Relaxed structures: WTeS on HfSe2

In the stack, the two sheets are strained by up to about 3% to share a cell.

The stack (Hf3S4Se6Te4W4), relaxed in r2SCAN+rVV10:
21
Lattice="6.6004 0 0 -3.3002 5.7161 0 0 0 23.8795" pbc="T T F"
Se -1.1 1.906 7.023
Se 2.2 3.812 7.023
Se -1.1 5.715 7.022
Hf 0 0 8.561
Hf 3.3 1.905 8.558
Hf 0 3.812 8.56
Se 4.397 0.002 10.09
Se 1.104 1.905 10.086
Se 4.399 3.81 10.093
S 0.305 2.076 13.495
S 3.609 2.074 13.485
S -1.337 4.937 13.487
S 1.963 4.929 13.491
W 0.311 0.17 14.983
W 3.612 0.17 14.982
W -1.342 3.03 14.983
W 1.961 3.026 14.983
Te 0.309 2.075 16.9
Te 3.61 2.075 16.9
Te -1.34 4.934 16.9
Te 1.96 4.933 16.9
